Relaxed structures from a DFT study of these cases:
- an O vacancy with added NH near the interface of amorphous Al2O3 on amorphous InGaZnO4
- an O vacancy near the interface of amorphous Al2O3 on amorphous InGaZnO4

They can include metastable forms and reference structures, such as a clean host or a free molecule. Learned potentials proposed many of the starting structures, and made any amorphous part.

A periodic cell (Al52Ga20HIn20NO157Zn20, charge +3, net moment 1 μB), relaxed in r2SCAN:
271
Lattice="11 0 0 0 11 0 0 0 25.6374" pbc="T T T"
Ga 8.307 3.675 0.301
O 7.549 9.498 0.265
O 0.289 9.902 0.27
In 2.541 3.893 0.49
Zn 6.912 0.263 0.719
Zn 3.545 0.523 0.692
O 5.734 7.189 0.709
Ga 5.801 5.304 1.019
In 9.4 9.092 1.026
O 8.998 5.252 1.075
In 10.967 6.118 1.127
In 3.614 7.513 1.09
O 5.902 3.222 1.186
O 1.425 7.692 1.151
O 3.912 5.295 1.417
Zn 10.911 2.879 1.606
O 3.128 2.181 1.695
O 9.011 2.583 1.675
O 3.377 9.821 1.689
O 0.397 0.964 1.76
Zn 1.483 9.607 1.839
O 0.956 4.406 2.119
O 5.92 0.361 2.505
O 9.583 7.542 2.483
Ga 5.854 2.205 2.642
O 8.788 10.518 2.598
O 6.385 5.473 2.896
Zn 8.461 5.79 2.888
Ga 10.373 0.273 3.094
O 4.29 7.581 3.127
Zn 4.388 4.842 3.301
Ga 2.853 2.018 3.476
O 0.406 9.695 3.504
Zn 8.897 2.809 3.581
In 4.304 9.811 3.567
O 0.907 6.647 3.659
O 4.591 2.874 3.902
Ga 10.661 7.962 3.922
O 7.115 2.256 4.034
O 9.767 4.513 3.975
Ga 0.91 4.79 3.973
Zn 2.717 7.099 4.188
In 7.39 10.912 4.211
O 3.009 0.406 4.325
In 6.125 7.176 4.275
O 1.564 2.97 4.371
O 2.96 5.193 4.542
O 6.083 9.281 4.5
O 10.026 1.307 4.584
O 8.092 6.716 4.975
Zn 1.603 10.167 5.002
O 2.931 8.791 5.074
Ga 5.678 2.426 5.464
Zn 0.261 2.479 5.697
O 10.643 8.058 5.737
In 9.185 5.024 5.894
O 8.502 10.051 5.858
O 0.566 4.883 5.978
O 5.038 6.75 6.035
O 6.504 0.903 6.072
In 2.692 4.062 6.274
O 6.396 4.061 6.279
O 4.144 2.414 6.551
In 8.745 8.074 6.645
O 0.891 10.695 6.725
In 9.831 0.334 6.812
N 7.617 3.898 6.836
Zn 0.459 6.616 6.841
Zn 2.91 0.881 6.941
In 3.909 8.255 6.855
O 9.882 2.469 7.115
O 1.602 2.483 7.193
O 4.241 10.323 7.199
Zn 5.443 5.565 7.45
In 6.625 10.412 7.466
O 9.497 6.244 7.581
O 1.872 7.69 7.613
H 5.922 1.658 7.757
O 7.058 8.435 7.803
O 3.812 4.613 7.97
Ga 0.932 9.302 7.959
O 8.4 0.337 8.375
In 8.139 2.487 8.478
O 10.217 8.938 8.505
O 5.976 2.168 8.589
Ga 4.161 2.854 8.565
In 0.27 3.029 8.789
O 3.386 1.147 9.008
O 4.36 8.257 8.978
Ga 4.006 10.194 9.094
Zn 8.457 5.564 9.163
O 6.232 5.808 9.219
O 2.114 9.745 9.342
O 10.99 1.011 9.36
O 9.355 3.873 9.552
Zn 2.376 7.564 9.592
O 5.824 10.421 9.593
In 6.388 8.092 9.757
Zn 1.735 0.543 10.017
O 1.65 3.928 10.013
Ga 10.059 7.963 10.109
O 8.365 7.149 10.301
In 9.428 0.184 10.431
O 4.473 3.438 10.374
Ga 4.868 5.254 10.433
O 0.568 6.966 10.371
Zn 6.066 1.181 10.499
O 7.944 1.708 10.562
O 3.387 6.405 10.712
Ga 2.825 3.08 11.248
O 9.821 9.37 11.314
O 2.168 1.432 11.633
In 1.131 5.363 11.638
In 9.118 2.978 11.742
O 3.412 9.346 11.823
O 5.944 8.528 11.929
O 5.551 5.961 12.036
Ga 4.281 7.531 11.981
Zn 7.626 6.4 12.106
O 5.211 1.21 12.193
O 10.952 3.655 12.259
O 10.09 1.004 12.388
O 8.148 4.639 12.442
Zn 4.925 10.348 12.508
O 2.795 4.319 12.567
Ga 0.879 1.228 12.925
Ga 9.839 8.998 13.142
O 8.326 7.851 13.271
Ga 2.274 9.08 13.289
O 0.544 8.262 13.424
Zn 4.343 4.936 13.472
O 3.285 7.321 13.479
Ga 5.947 2.029 13.639
O 0.433 5.637 13.63
O 7.821 2.185 13.669
Ga 6.708 8.497 13.828
O 1.506 10.741 13.812
O 5.88 3.834 13.948
Al 0.021 3.988 14.091
Al 7.724 4.099 14.073
O 6.22 10.239 14.075
O 0.78 2.375 14.318
O 9.534 10.038 14.613
Al 0.589 6.983 14.678
In 9.292 1.143 14.838
O 9.383 3.753 14.86
O 7.458 5.631 15.024
O 3.106 9.248 15.047
O 5.719 7.648 15.218
O 5.321 1.493 15.335
O 4.137 5.714 15.346
Al 3.637 7.527 15.316
Al 1.934 10.466 15.57
O 1.97 6.771 15.695
O 10.182 7.29 15.67
Al 6.158 10.974 15.695
O 3.053 3.404 15.755
Al 5.831 5.749 15.846
O 0.659 4.257 15.968
Al 1.382 2.508 16.051
Al 2.443 5.052 16.057
Al 8.604 6.547 16.092
Al 9.827 9.042 16.13
O 7.805 0.352 16.225
O 2.252 1.006 16.264
O 8.151 8.329 16.317
O 0.498 9.695 16.337
Al 4.586 2.794 16.381
O 10.516 1.882 16.515
Al 9.787 3.58 16.692
O 5.749 4.136 16.748
O 5.508 9.784 16.802
Al 6.506 8.274 16.949
O 8.915 5.156 17.185
O 8.063 2.818 17.258
O 3.943 7.683 17.279
O 6.68 6.441 17.352
Al 7.269 4.33 17.634
O 2.745 10.198 17.7
Al 7.886 1.165 17.801
O 2.501 5.216 17.824
O 4.299 1.966 17.899
Al 4.182 9.323 17.869
O 1.539 2.597 18.025
Al 1.01 9.613 18.047
Al 2.642 1.072 18.12
Al 2.723 6.88 18.329
O 10.326 3.536 18.496
O 1.374 7.976 18.546
O 10.166 9.117 18.47
Al 10.882 1.798 18.633
O 6.469 0.55 18.655
Al 1.167 4.308 18.665
O 6.739 8.528 18.724
O 0.867 0.216 18.821
O 9.315 0.825 18.766
O 0.134 5.762 18.895
Al 9.463 5.073 19.207
Al 7.208 6.814 19.159
O 7.457 4.776 19.331
O 8.951 6.862 19.3
Al 10.704 7.461 19.25
Al 5.108 1.548 19.462
Al 9.48 10.299 19.638
O 4.551 9.364 19.651
Al 6.379 9.994 19.807
O 3.346 0.924 19.874
O 3.455 6.745 19.937
O 1.904 4.237 20.348
O 0.456 1.925 20.437
O 5.952 6.418 20.363
O 5.976 2.833 20.457
O 7.998 10.179 20.514
Al 0.976 0.206 20.709
Al 4.837 7.786 20.745
Al 6.154 4.65 20.794
O 5.568 0.382 20.892
O 9.76 4.736 20.934
O 2.09 9.781 20.866
Al 3.767 10.52 20.945
O 0.105 7.505 20.988
Al 2.953 5.487 21.068
O 10.458 10.351 21.065
Al 1.307 2.997 21.479
O 6.19 8.804 21.488
O 4.385 4.606 21.677
Al 6.588 1.685 21.812
Al 0.046 5.802 21.796
Al 1.671 8.178 21.764
O 3.609 8.204 22.027
Al 7.602 9.625 22.142
O 8.262 2.344 22.242
O 1.807 6.28 22.152
O 7.202 4.861 22.302
Al 8.887 4.181 22.382
O 0.992 0.479 22.538
O 2.692 2.465 22.53
O 0.408 3.959 22.621
O 3.876 10.937 22.775
Al 4.141 3.385 22.939
Al 10.618 10.232 22.858
O 7.016 0.121 23.033
O 9.07 9.077 23
O 9.799 5.932 23.104
O 5.602 2.393 23.15
Al 2.467 0.85 23.313
O 0.785 8.859 23.285
Al 4.16 7.914 23.647
Al 6.61 5.768 23.704
O 5.052 6.451 23.709
Al 8.68 1.672 23.847
Al 9.299 7.46 23.763
Al 5.364 10.838 23.75
O 9.999 0.511 24.205
O 9.317 3.509 24.216
O 7.605 7.168 24.227
Al 0.097 3.931 24.315
O 5.365 9.134 24.276
O 4.068 3.479 24.724
O 2.858 8.058 24.805
O 2.152 0.529 24.986
Al 5.715 2.628 25.03
Al 1.063 8.387 25.011
O 6.72 4.602 25.09
O 7.505 1.94 25.186
O 1.026 5.142 25.186
O 10.292 7.656 25.236
Al 6.563 8.223 25.208
O 5.206 0.797 25.275
O 0.59 2.575 25.357
Al 0.437 0.734 25.498

A periodic cell (Al52Ga20HIn20NO157Zn20), relaxed in r2SCAN:
271
Lattice="11 0 0 0 11 0 0 0 25.6374" pbc="T T T"
O 7.585 9.483 0.234
O 0.274 9.923 0.248
Ga 8.279 3.737 0.333
In 2.566 3.95 0.493
Zn 6.913 0.244 0.667
Zn 3.561 0.531 0.671
O 5.707 7.187 0.653
Ga 5.695 5.306 1.079
O 8.967 5.314 1.097
In 3.574 7.514 1.083
O 1.385 7.719 1.124
In 9.415 9.091 1.09
O 5.867 3.228 1.181
In 10.943 6.143 1.15
O 3.839 5.385 1.315
O 3.085 2.201 1.617
O 3.351 9.793 1.568
O 9.046 2.661 1.653
Zn 10.95 2.89 1.653
O 0.39 0.974 1.756
Zn 1.479 9.647 1.839
O 0.909 4.468 2.168
O 5.778 0.282 2.296
O 9.659 7.511 2.544
O 8.812 10.565 2.543
Ga 5.793 2.092 2.567
O 6.408 5.557 2.87
Zn 8.465 5.762 2.969
Ga 10.386 0.305 3.135
O 4.331 7.705 3.081
Ga 2.844 2.003 3.411
O 0.416 9.718 3.484
In 4.309 9.883 3.458
Zn 8.826 2.849 3.567
O 1.117 6.717 3.696
O 7.127 2.043 3.851
O 4.592 2.661 3.883
Ga 1.362 4.865 3.942
Zn 5.004 4.671 3.954
Ga 10.78 7.957 3.957
O 2.905 0.332 4.108
In 7.462 10.918 4.245
O 1.629 2.979 4.336
O 9.267 4.532 4.331
Zn 2.944 7.103 4.312
In 6.082 7.349 4.267
O 6.073 9.412 4.431
O 10.073 1.45 4.537
O 3.218 5.153 4.534
Zn 1.617 10.158 5.018
O 7.935 6.932 5.076
O 3.002 8.841 5.128
Ga 5.723 2.372 5.503
Zn 0.058 2.933 5.63
O 6.131 4.202 5.553
O 8.815 10.092 5.642
O 10.721 8.123 5.749
O 0.839 4.861 5.84
O 6.653 0.898 6.026
In 8.221 5.042 6.049
O 5.002 6.837 6.035
In 2.758 3.935 6.29
O 4.127 2.25 6.551
In 9.822 0.519 6.72
Zn 0.374 6.515 6.675
In 8.757 8.24 6.681
O 0.892 10.711 6.735
In 3.905 8.305 6.951
Zn 2.729 0.853 7.088
O 1.472 2.455 7.126
O 9.723 2.607 7.089
Zn 5.463 5.353 7.202
O 9.538 6.284 7.369
O 4.191 10.376 7.351
O 1.809 7.633 7.586
O 7.027 8.785 7.807
In 6.402 10.814 7.759
Ga 0.836 9.226 7.858
O 3.904 4.441 7.973
N 7.458 4.477 7.96
O 8.442 0.405 8.373
Ga 4.356 2.667 8.513
O 10.13 8.922 8.488
In 8.057 2.559 8.568
H 6.825 4.969 8.624
O 6.012 1.835 8.65
In 0.301 2.984 8.78
Zn 8.878 5.479 9.029
O 3.281 1.136 9.103
O 4.199 8.299 9.075
O 5.763 6.083 9.182
O 1.944 9.694 9.341
Ga 3.874 10.185 9.252
O 10.951 1.01 9.406
Zn 2.22 7.566 9.573
In 6.304 8.081 9.632
O 9.59 3.778 9.712
O 5.659 10.384 9.919
O 1.697 3.872 10.021
Zn 1.628 0.457 10.081
Ga 9.961 7.929 10.069
O 8.306 7.031 10.183
Ga 4.609 5.253 10.319
In 9.352 0.164 10.374
O 4.51 3.385 10.355
O 0.429 6.89 10.358
Zn 6 1.363 10.561
O 7.943 1.705 10.663
O 3.138 6.378 10.779
Ga 2.869 2.971 11.198
O 9.727 9.346 11.277
In 1.186 5.301 11.596
O 2.158 1.357 11.663
In 9.185 2.99 11.73
O 3.403 9.338 11.79
Zn 7.506 6.326 11.942
O 5.407 5.891 11.968
Ga 4.215 7.487 11.952
O 5.915 8.423 11.965
O 5.177 1.217 12.265
O 0.009 3.61 12.315
Zn 5.07 10.3 12.264
O 8.136 4.622 12.442
O 10.076 0.983 12.499
O 2.826 4.186 12.557
Ga 0.88 1.241 12.954
Ga 9.804 8.914 13.081
O 8.307 7.751 13.226
Ga 2.301 9.12 13.284
Zn 4.359 4.866 13.414
O 0.552 8.27 13.388
O 3.261 7.356 13.494
O 0.554 5.606 13.623
Ga 5.948 2.014 13.685
O 7.814 2.186 13.75
Ga 6.69 8.435 13.776
O 1.497 10.74 13.854
O 5.885 3.822 14.002
O 6.274 10.195 14.046
Al 0.068 3.984 14.104
Al 7.741 4.079 14.072
O 0.811 2.369 14.364
Al 0.648 6.983 14.623
O 9.513 9.966 14.556
In 9.325 1.083 14.765
O 9.417 3.805 14.859
O 7.452 5.593 15.048
O 3.096 9.241 15.085
O 5.728 7.612 15.224
O 4.123 5.693 15.323
Al 3.636 7.514 15.309
O 5.338 1.451 15.379
O 10.207 7.256 15.588
Al 1.917 10.447 15.595
O 1.972 6.77 15.721
Al 6.195 10.923 15.657
O 3.06 3.38 15.789
Al 5.815 5.711 15.833
O 0.678 4.251 16.002
Al 8.649 6.501 16.036
Al 9.825 8.997 16.035
Al 1.389 2.499 16.078
Al 2.456 5.041 16.056
O 7.84 0.311 16.211
O 2.236 0.984 16.3
O 8.184 8.259 16.338
Al 4.591 2.759 16.398
O 0.459 9.683 16.36
O 10.502 1.87 16.515
Al 9.776 3.566 16.678
O 5.728 4.114 16.772
O 5.529 9.753 16.785
Al 6.515 8.227 16.932
O 8.051 2.819 17.244
O 8.921 5.157 17.191
O 3.95 7.666 17.279
O 6.64 6.401 17.374
Al 7.262 4.342 17.625
O 2.73 10.169 17.719
Al 7.89 1.154 17.769
O 2.506 5.207 17.832
Al 4.187 9.312 17.842
O 4.283 1.943 17.919
O 1.532 2.59 18.041
Al 2.627 1.051 18.141
Al 0.985 9.595 18.074
Al 2.723 6.874 18.32
O 10.313 3.528 18.492
O 1.367 7.952 18.543
O 6.473 0.539 18.636
Al 10.87 1.794 18.627
O 10.187 9.108 18.562
Al 1.154 4.308 18.652
O 6.748 8.514 18.709
O 0.86 0.219 18.823
O 9.305 0.825 18.767
O 0.119 5.756 18.892
Al 9.454 5.061 19.214
Al 7.202 6.801 19.151
O 7.465 4.755 19.333
O 8.941 6.847 19.327
Al 10.695 7.451 19.271
Al 5.11 1.526 19.464
O 4.549 9.35 19.63
Al 9.471 10.31 19.659
Al 6.374 9.979 19.789
O 3.327 0.905 19.887
O 3.449 6.743 19.935
O 1.877 4.246 20.346
O 5.943 6.401 20.347
O 0.441 1.932 20.436
O 5.987 2.813 20.446
O 7.984 10.181 20.512
Al 0.966 0.215 20.713
Al 4.835 7.772 20.741
Al 6.15 4.635 20.788
O 2.059 9.769 20.847
O 5.559 0.364 20.872
O 9.767 4.722 20.944
Al 3.748 10.486 20.94
O 0.105 7.49 21.001
Al 2.945 5.484 21.058
O 10.437 10.386 21.087
Al 1.291 3.003 21.482
O 6.192 8.786 21.461
O 4.375 4.583 21.631
Al 6.594 1.669 21.815
Al 0.051 5.795 21.815
Al 1.659 8.185 21.776
O 3.606 8.244 22.008
Al 7.584 9.621 22.139
O 8.264 2.348 22.248
O 1.819 6.286 22.156
O 7.188 4.866 22.3
Al 8.871 4.201 22.393
O 0.997 0.49 22.528
O 2.69 2.469 22.504
O 0.424 3.977 22.64
O 3.859 10.937 22.754
Al 4.141 3.385 22.918
Al 10.604 10.257 22.875
O 6.978 0.11 23.002
O 9.055 9.087 22.992
O 5.612 2.419 23.12
O 9.784 5.953 23.094
Al 2.466 0.865 23.31
O 0.763 8.873 23.279
O 5.024 6.439 23.599
Al 4.145 7.91 23.637
Al 6.579 5.763 23.712
Al 5.343 10.83 23.733
Al 9.275 7.475 23.77
Al 8.704 1.733 23.872
O 9.997 0.54 24.189
O 9.304 3.549 24.21
O 7.578 7.171 24.196
Al 0.089 3.938 24.337
O 5.364 9.127 24.252
O 4.059 3.489 24.685
O 2.827 8.05 24.764
O 2.14 0.544 24.97
Al 5.712 2.658 25.018
Al 1.043 8.405 25.016
O 6.688 4.607 25.095
O 5.189 0.824 25.206
O 7.502 1.954 25.182
O 0.996 5.155 25.205
O 10.26 7.676 25.237
Al 6.564 8.229 25.209
O 0.564 2.583 25.359
Al 0.437 0.752 25.518

A periodic cell (Al52Ga20HIn20NO157Zn20, charge +3, net moment 1 μB), relaxed in r2SCAN:
271
Lattice="11 0 0 0 11 0 0 0 25.6374" pbc="T T T"
O 7.517 9.448 0.231
Ga 8.288 3.691 0.299
O 0.268 9.883 0.265
In 2.517 3.863 0.438
Zn 6.91 0.231 0.642
Zn 3.53 0.481 0.666
O 5.676 7.155 0.701
Ga 5.75 5.267 0.998
In 9.368 9.063 1.004
O 5.839 3.191 1.141
O 8.931 5.273 1.127
In 3.543 7.454 1.078
In 10.906 6.105 1.157
O 1.363 7.661 1.166
O 3.857 5.246 1.397
O 3.056 2.164 1.64
O 9.03 2.603 1.641
Zn 10.924 2.88 1.611
O 3.312 9.762 1.616
O 0.408 0.963 1.753
Zn 1.427 9.571 1.86
O 0.893 4.432 2.189
O 5.798 0.28 2.367
O 8.763 10.585 2.433
O 9.54 7.559 2.53
Ga 5.764 2.121 2.554
O 6.3 5.412 2.865
Ga 10.334 0.277 3.044
Zn 8.418 5.79 2.961
O 4.152 7.528 3.111
Zn 4.326 4.751 3.277
Ga 2.732 1.993 3.415
Zn 8.784 2.837 3.527
O 0.353 9.713 3.533
In 4.231 9.769 3.487
O 4.502 2.762 3.83
O 0.841 6.676 3.786
O 7.075 2.086 3.883
Ga 0.934 4.814 4.032
Ga 10.589 8.007 3.987
In 7.285 10.8 4.011
O 9.633 4.482 4.108
O 2.937 0.36 4.184
In 5.98 7.091 4.209
Zn 2.662 7.099 4.267
O 6.03 9.164 4.297
O 1.547 2.969 4.433
O 10.063 1.366 4.524
O 2.963 5.18 4.57
O 7.937 6.632 4.964
Zn 1.579 10.237 5.024
O 2.879 8.826 5.097
Ga 5.507 2.198 5.365
O 8.602 9.947 5.43
O 6.269 3.989 5.578
Zn 0.122 2.699 5.744
O 6.33 0.651 5.806
O 10.5 8.087 5.815
O 0.614 4.896 6.037
In 8.958 4.905 6.014
O 4.982 6.876 6.081
In 2.7 4.047 6.33
In 9.688 0.372 6.398
In 8.477 8.101 6.484
O 4.066 2.338 6.567
N 6.817 4.357 6.733
O 0.771 10.752 6.732
O 9.415 2.823 6.812
Zn 0.338 6.645 6.802
In 3.85 8.39 6.884
Zn 2.706 0.954 7.16
O 1.405 2.553 7.266
O 4.082 10.434 7.336
H 6.612 3.609 7.418
Zn 5.434 5.788 7.532
O 9.302 6.287 7.535
In 6.356 10.785 7.641
O 1.753 7.757 7.65
O 7.01 8.754 7.815
O 3.979 4.55 7.935
Ga 0.842 9.373 7.998
O 8.482 0.339 8.109
O 6.188 2.066 8.529
Ga 4.418 2.789 8.527
In 8.273 2.388 8.592
O 10.201 9.131 8.798
In 0.292 3.238 8.94
O 4.301 8.309 9.002
O 3.382 1.266 9.114
Zn 8.428 5.651 9.211
O 6.256 5.944 9.283
Ga 3.9 10.221 9.257
O 2.013 9.873 9.381
O 10.902 1.261 9.504
O 9.333 3.943 9.482
Zn 2.374 7.505 9.563
O 5.734 10.491 9.724
In 6.4 8.199 9.754
O 1.791 4.012 10.048
Zn 1.65 0.662 10.053
In 9.466 10.902 10.068
Ga 10.117 7.955 10.287
O 4.631 3.439 10.361
O 0.607 6.927 10.404
O 8.396 7.207 10.363
Zn 6.117 1.333 10.518
Ga 4.932 5.267 10.497
O 8.114 1.485 10.573
O 3.444 6.42 10.715
Ga 2.969 3.05 11.218
O 9.884 9.415 11.432
O 2.186 1.469 11.666
In 1.246 5.352 11.695
O 3.455 9.374 11.803
In 9.166 2.756 11.906
O 5.981 8.553 11.916
Ga 4.323 7.555 11.984
O 5.6 5.985 12.09
Zn 7.691 6.342 12.144
O 5.239 1.258 12.198
O 10.946 3.694 12.238
O 8.144 4.53 12.387
O 2.929 4.301 12.528
Zn 5.008 10.373 12.46
O 10.154 1.015 12.771
Ga 0.981 1.262 13.042
Ga 9.88 9.018 13.245
O 8.371 7.826 13.29
Ga 2.336 9.104 13.307
Zn 4.396 4.956 13.506
O 3.322 7.342 13.478
O 0.6 8.277 13.452
Ga 5.95 2.045 13.674
O 7.82 2.172 13.707
O 0.564 5.638 13.668
Ga 6.755 8.491 13.827
O 1.606 10.755 13.868
O 5.91 3.845 13.992
Al 0.073 4.005 14.084
Al 7.76 4.084 14.067
O 6.261 10.234 14.06
O 1.022 2.529 14.312
Al 0.654 7.003 14.709
O 9.551 9.964 14.746
In 9.332 1.069 14.844
O 9.438 3.776 14.833
O 7.502 5.623 15.013
O 3.197 9.254 15.059
O 5.765 7.641 15.215
O 5.322 1.475 15.347
Al 3.698 7.533 15.328
O 4.177 5.723 15.359
Al 2.026 10.456 15.622
O 2.029 6.794 15.731
O 10.245 7.26 15.705
Al 6.178 10.96 15.683
O 3.1 3.432 15.809
Al 5.875 5.727 15.846
O 0.681 4.28 16.048
Al 1.442 2.535 16.07
Al 2.479 5.07 16.09
Al 8.659 6.525 16.08
O 7.811 0.35 16.222
O 2.298 1.02 16.284
Al 9.889 8.996 16.266
O 0.588 9.653 16.345
Al 4.62 2.789 16.401
O 8.196 8.274 16.362
O 10.569 1.882 16.464
Al 9.838 3.579 16.672
O 5.789 4.117 16.75
O 5.553 9.767 16.798
Al 6.541 8.248 16.951
O 8.101 2.806 17.245
O 8.937 5.141 17.186
O 3.984 7.681 17.297
O 6.679 6.418 17.363
Al 7.303 4.311 17.633
O 2.797 10.198 17.694
Al 7.9 1.158 17.79
O 4.332 1.966 17.917
O 2.537 5.222 17.856
Al 4.234 9.318 17.873
O 1.564 2.589 18.045
Al 2.677 1.08 18.129
Al 1.075 9.605 18.05
Al 2.754 6.887 18.338
O 10.163 9.101 18.391
O 10.343 3.516 18.492
Al 10.906 1.787 18.63
Al 1.174 4.308 18.644
O 1.394 7.972 18.57
O 6.492 0.538 18.658
O 9.341 0.803 18.736
O 6.75 8.514 18.73
O 0.889 0.2 18.815
O 0.137 5.755 18.866
Al 9.475 5.059 19.196
Al 7.218 6.796 19.155
Al 10.717 7.441 19.238
O 7.477 4.76 19.331
O 8.962 6.855 19.302
Al 5.134 1.534 19.469
Al 9.486 10.276 19.606
O 4.567 9.354 19.656
Al 6.393 9.982 19.807
O 3.364 0.915 19.875
O 3.467 6.743 19.951
O 1.88 4.239 20.348
O 0.451 1.902 20.434
O 5.964 6.403 20.364
O 5.999 2.817 20.454
O 8.015 10.165 20.507
Al 0.977 0.185 20.7
Al 6.163 4.633 20.781
Al 4.849 7.771 20.754
O 5.584 0.368 20.892
O 9.774 4.722 20.924
O 2.097 9.765 20.853
Al 3.772 10.506 20.935
O 0.115 7.487 20.975
O 10.469 10.303 21.033
Al 2.95 5.475 21.059
Al 1.289 2.99 21.469
O 6.199 8.791 21.49
O 4.383 4.585 21.648
Al 6.601 1.669 21.812
Al 0.05 5.79 21.791
Al 1.675 8.165 21.759
O 3.607 8.194 22.028
Al 7.607 9.614 22.136
O 8.273 2.328 22.244
O 1.81 6.265 22.156
O 7.204 4.842 22.293
Al 8.892 4.172 22.372
O 0.978 0.454 22.523
O 2.679 2.446 22.505
O 0.396 3.941 22.627
Al 10.614 10.209 22.84
O 3.864 10.924 22.754
Al 4.134 3.362 22.904
O 7.005 0.095 23.032
O 9.07 9.061 22.991
O 5.604 2.39 23.126
O 9.791 5.92 23.091
Al 2.454 0.833 23.294
O 0.773 8.838 23.279
Al 6.595 5.741 23.689
O 5.034 6.418 23.694
Al 4.124 7.872 23.65
Al 5.346 10.796 23.727
Al 9.273 7.441 23.753
Al 8.684 1.671 23.855
O 9.996 0.5 24.197
O 9.301 3.51 24.226
O 7.579 7.146 24.211
Al 0.076 3.92 24.318
O 5.318 9.101 24.273
O 4.051 3.469 24.683
O 2.806 7.984 24.795
O 2.134 0.509 24.962
Al 5.694 2.601 24.996
Al 1.026 8.36 25.011
O 6.709 4.588 25.082
O 5.177 0.779 25.228
O 7.489 1.923 25.176
O 0.98 5.127 25.218
O 10.257 7.632 25.232
Al 6.516 8.18 25.198
O 0.586 2.565 25.351
Al 0.43 0.716 25.491
